Relaxed structures from a DFT study of N on O's site in amorphous InGaZnO4 (cooled at 3 K/ps)

They can include metastable forms and reference structures, such as a clean host or a free molecule. Learned potentials proposed many of the starting structures, and made any amorphous part.

A periodic cell (Ga24In24NO95Zn24, charge -1), relaxed in r2SCAN:
168
Lattice="12.9457 0 0 0 12.9457 0 0 0 12.9457" pbc="T T T"
O 10.025 4.452 0.014
Zn 3.438 4.869 0.037
O 2.259 6.306 0.115
Zn 3.357 7.919 0.058
O 5.433 1.151 0.168
In 11.119 8.369 0.151
Zn 1.002 2.403 0.259
O 5.209 7.815 0.338
O 8.204 12.936 0.25
O 12.4 6.615 0.53
Ga 4.604 12.432 0.652
In 2.224 10.419 0.784
O 5.115 4.338 0.854
O 9.475 7.392 0.854
Ga 9.8 0.567 0.99
Ga 11.983 4.811 0.976
Zn 12.333 11.442 0.997
Zn 7.189 1.738 1.255
O 12.3 9.499 1.401
In 6.307 5.915 1.474
O 7.636 10.033 1.471
In 4.259 2.434 1.557
Ga 9.4 3.732 1.641
Zn 5.787 9.322 1.608
O 4.327 10.745 1.561
O 10.887 12.356 1.846
O 2.37 8.584 1.949
In 1.127 6.808 1.97
Ga 8.608 8.547 1.959
O 1.153 11.662 2.027
O 3.742 0.444 2.075
O 0.831 1.926 2.092
O 7.881 4.59 2.118
O 9.134 1.909 2.21
O 0.552 4.839 2.178
O 10.933 4.295 2.442
O 7.048 7.657 2.356
Zn 1.906 0.455 2.6
O 6.061 2.139 2.753
Ga 1.196 3.41 3.086
O 3.087 3.458 3.102
O 2.944 6.28 3.137
Ga 11.836 9.146 3.126
O 9.919 9.074 3.232
O 12.725 7.579 3.444
Ga 3.224 8.068 3.539
O 4.867 8.856 3.544
O 5.645 5.656 3.57
Zn 4.486 10.848 3.581
Zn 11.023 12.102 3.696
Ga 3.944 4.924 3.859
Ga 5.834 0.887 4.041
Zn 1.066 11.267 3.988
In 7.641 4.697 4.149
O 12.223 10.624 4.137
O 5.853 12.017 4.204
Zn 9.263 1.683 4.28
Zn 11.342 4.375 4.328
In 6.474 7.697 4.392
O 8.389 6.592 4.548
O 1.309 0.248 4.583
O 0.105 3.369 4.606
O 2.881 10.925 4.749
O 9.455 3.562 4.895
Ga 9.247 9.658 4.878
O 9.432 11.538 4.918
O 11.038 0.727 4.982
O 7.517 1.027 5.031
O 4.319 1.344 5.015
O 7.372 9.609 5.015
O 2.242 8.035 5.063
In 0.293 7.091 5.381
Zn 7.372 11.786 5.414
O 11.3 5.988 5.475
In 0.102 1.602 5.635
O 3.924 4.474 5.661
O 6.718 4.058 5.803
Ga 9.637 6.805 5.888
In 3.031 12.812 5.88
Ga 3.86 2.718 6.19
Ga 10.351 12.443 6.302
Zn 6.844 2.223 6.411
O 6.106 7.313 6.39
N 9.599 8.624 6.39
In 2.062 9.606 6.394
O 0.15 8.76 6.605
O 2.266 1.911 6.733
Ga 9.393 3.827 6.768
In 5.532 5.372 6.891
O 0.833 5.725 6.869
In 7.403 8.969 7.129
O 11.392 11.205 7.146
O 9.042 5.585 7.206
O 1.773 11.526 7.18
O 11.158 3.582 7.271
Zn 11.928 5.348 7.417
O 7.8 11.52 7.357
O 5.203 2.441 7.472
In 11.304 9.087 7.611
O 4.334 12.683 7.643
O 9.913 0.623 7.654
O 12.813 1.083 7.696
O 8.245 2.709 7.656
O 3.077 8.459 7.845
O 5.723 9.8 8.084
In 2.09 6.605 8.174
Zn 6.055 11.695 8.179
O 3.871 5.57 8.265
O 11.373 7.008 8.268
Zn 11.119 1.983 8.364
In 12.9 11.923 8.38
Zn 3.031 11.714 8.716
In 1.593 1.788 8.764
O 6.445 5.236 8.861
O 7.838 8.043 8.937
Ga 4.946 1.33 8.961
Ga 4.481 8.85 8.972
In 8.368 6.02 9.151
In 9.167 12.41 9.174
Ga 7.683 2.811 9.368
O 0.213 10.071 9.362
O 10.371 9.345 9.523
O 1.562 12.663 9.646
O 3.385 1.713 9.777
Ga 4.894 5.702 9.761
O 5.708 12.745 9.847
O 1.333 3.514 9.909
O 3.587 10.251 9.903
O 11.282 12.371 9.969
O 8.693 4.142 10.127
Ga 11.227 7.103 10.06
O 1.892 7.306 10.071
O 8.526 1.245 10.242
O 6.084 2.419 10.153
O 11.371 2.597 10.215
Ga 8.642 9.159 10.161
O 5.066 7.542 10.265
Zn 1.735 9.283 10.266
O 8.256 11.034 10.368
O 12.338 5.62 10.485
Ga 12.668 3.833 10.736
O 9.537 6.85 10.739
In 11.669 10.426 10.865
Zn 3.076 3.147 10.965
Zn 4.683 11.376 10.996
Zn 11.8 0.816 11.235
O 4.441 4.646 11.17
O 12.145 8.23 11.266
In 6.806 0.748 11.521
In 9.583 2.871 11.541
Ga 1.515 12.566 11.519
In 0.739 6.76 11.682
Ga 6.259 7.636 11.744
O 7.566 8.872 11.672
O 0.677 1.2 11.752
Zn 6.183 3.959 12.005
O 2.065 9.046 12.19
O 0.233 11.36 12.178
O 6.989 5.96 12.265
O 3.111 12.022 12.326
Zn 8.98 6.058 12.433
O 10.188 10.174 12.382
O 5.951 11.621 12.371
O 7.633 2.756 12.56
O 12.821 3.857 12.575
In 8.07 10.859 12.561
O 10.673 1.481 12.651
O 2.868 2.991 12.91

A periodic cell (Ga24In24NO95Zn24, charge -1), relaxed in HSE06:
168
Lattice="12.9457 0 0 0 12.9457 0 0 0 12.9457" pbc="T T T"
O 10.006 4.438 0.021
Zn 3.444 4.874 0.02
O 5.424 1.151 0.143
O 2.248 6.308 0.111
Zn 3.345 7.914 0.067
In 11.125 8.376 0.141
Zn 1.009 2.413 0.249
O 8.2 12.927 0.249
O 5.206 7.834 0.329
O 12.408 6.616 0.539
Ga 4.6 12.443 0.644
O 9.489 7.407 0.846
In 2.266 10.429 0.812
O 5.116 4.352 0.857
Ga 9.796 0.561 0.986
Ga 11.993 4.816 0.988
Zn 12.336 11.428 1.003
Zn 7.189 1.706 1.237
O 12.263 9.494 1.415
O 7.642 10.016 1.442
In 4.26 2.438 1.543
In 6.326 5.902 1.487
Ga 9.402 3.731 1.649
Zn 5.787 9.329 1.592
O 4.334 10.764 1.576
O 10.886 12.362 1.844
O 3.725 0.462 2.038
In 1.126 6.809 1.978
Ga 8.613 8.545 1.956
O 2.369 8.577 1.957
O 1.161 11.649 2.026
O 0.846 1.941 2.087
O 7.889 4.587 2.149
O 9.14 1.911 2.201
O 0.552 4.848 2.195
O 10.935 4.302 2.441
O 7.059 7.647 2.356
Zn 1.898 0.456 2.593
O 6.048 2.1 2.724
Ga 1.206 3.414 3.087
O 3.095 3.473 3.088
Ga 11.819 9.136 3.136
O 2.93 6.286 3.171
O 9.902 9.067 3.253
O 12.734 7.586 3.455
Ga 3.217 8.073 3.549
O 4.864 8.849 3.542
O 5.645 5.66 3.566
Zn 4.504 10.841 3.612
Zn 11.006 12.084 3.694
Ga 3.945 4.929 3.861
Ga 5.836 0.879 4.038
Zn 1.067 11.266 3.988
O 12.22 10.619 4.129
In 7.656 4.716 4.17
O 5.878 12.014 4.21
Zn 9.266 1.696 4.273
Zn 11.359 4.38 4.327
In 6.467 7.692 4.375
O 1.312 0.243 4.583
O 0.111 3.345 4.603
O 8.387 6.601 4.57
O 2.884 10.931 4.769
O 9.462 3.57 4.904
Ga 9.224 9.652 4.896
O 9.43 11.526 4.941
O 11.04 0.712 4.979
O 7.516 1.048 5.013
O 4.315 1.321 5.005
O 2.23 8.073 5.066
O 7.358 9.588 5.055
In 0.298 7.123 5.392
Zn 7.387 11.82 5.445
O 11.314 6 5.472
In 0.101 1.581 5.62
O 3.932 4.452 5.655
O 6.711 4.068 5.795
Ga 9.652 6.8 5.896
In 3.023 12.807 5.888
Ga 3.867 2.696 6.177
Ga 10.36 12.444 6.311
Zn 6.864 2.237 6.407
O 6.083 7.28 6.358
N 9.585 8.615 6.402
In 2.052 9.615 6.413
O 0.136 8.787 6.604
O 2.275 1.899 6.727
Ga 9.417 3.83 6.776
In 5.519 5.355 6.889
O 0.854 5.774 6.875
In 7.378 8.863 7.117
O 9.058 5.583 7.215
O 11.384 11.201 7.164
O 1.756 11.527 7.183
O 11.173 3.599 7.283
Zn 11.953 5.362 7.415
O 7.799 11.654 7.387
O 5.208 2.412 7.45
In 11.288 9.085 7.606
O 4.323 12.666 7.638
O 9.946 0.634 7.655
O 12.829 1.08 7.678
O 8.258 2.72 7.654
O 3.084 8.467 7.845
O 5.759 9.771 8.085
In 2.103 6.624 8.192
Zn 6.045 11.675 8.186
O 3.872 5.585 8.267
O 11.397 7.02 8.267
Zn 11.147 1.992 8.365
In 12.889 11.924 8.391
In 1.595 1.788 8.746
Zn 3.009 11.723 8.719
O 6.443 5.259 8.845
Ga 4.943 1.316 8.944
O 7.86 8.019 8.934
Ga 4.486 8.86 8.973
In 9.143 12.431 9.147
In 8.374 5.995 9.154
Ga 7.689 2.783 9.363
O 0.216 10.094 9.389
O 10.386 9.296 9.536
O 1.548 12.678 9.65
O 3.384 1.722 9.742
Ga 4.902 5.712 9.756
O 1.315 3.484 9.911
O 3.595 10.256 9.89
O 5.688 12.737 9.85
O 11.268 12.367 9.957
O 6.083 2.397 10.121
O 8.667 4.122 10.134
Ga 11.228 7.118 10.053
O 1.881 7.312 10.086
Ga 8.639 9.166 10.141
O 8.509 1.229 10.241
O 11.357 2.604 10.224
O 5.075 7.546 10.262
Zn 1.73 9.29 10.297
O 8.286 11.032 10.354
O 12.345 5.618 10.476
Ga 12.659 3.83 10.74
O 9.552 6.8 10.723
In 11.651 10.434 10.857
Zn 3.083 3.137 10.95
Zn 4.666 11.389 11.007
Zn 11.788 0.814 11.233
O 4.451 4.648 11.156
O 12.153 8.219 11.276
In 6.788 0.75 11.508
In 9.567 2.871 11.548
Ga 1.493 12.558 11.523
O 7.565 8.875 11.646
In 0.725 6.736 11.681
O 0.662 1.187 11.773
Ga 6.26 7.642 11.751
Zn 6.187 3.973 12.017
O 2.101 9.096 12.21
O 0.194 11.374 12.167
O 6.99 5.974 12.288
O 3.099 12.027 12.326
Zn 8.99 6.062 12.434
O 10.184 10.165 12.367
O 5.949 11.62 12.374
O 7.619 2.744 12.546
In 8.072 10.857 12.543
O 10.643 1.473 12.635
O 12.814 3.868 12.578
O 2.877 3.002 12.898
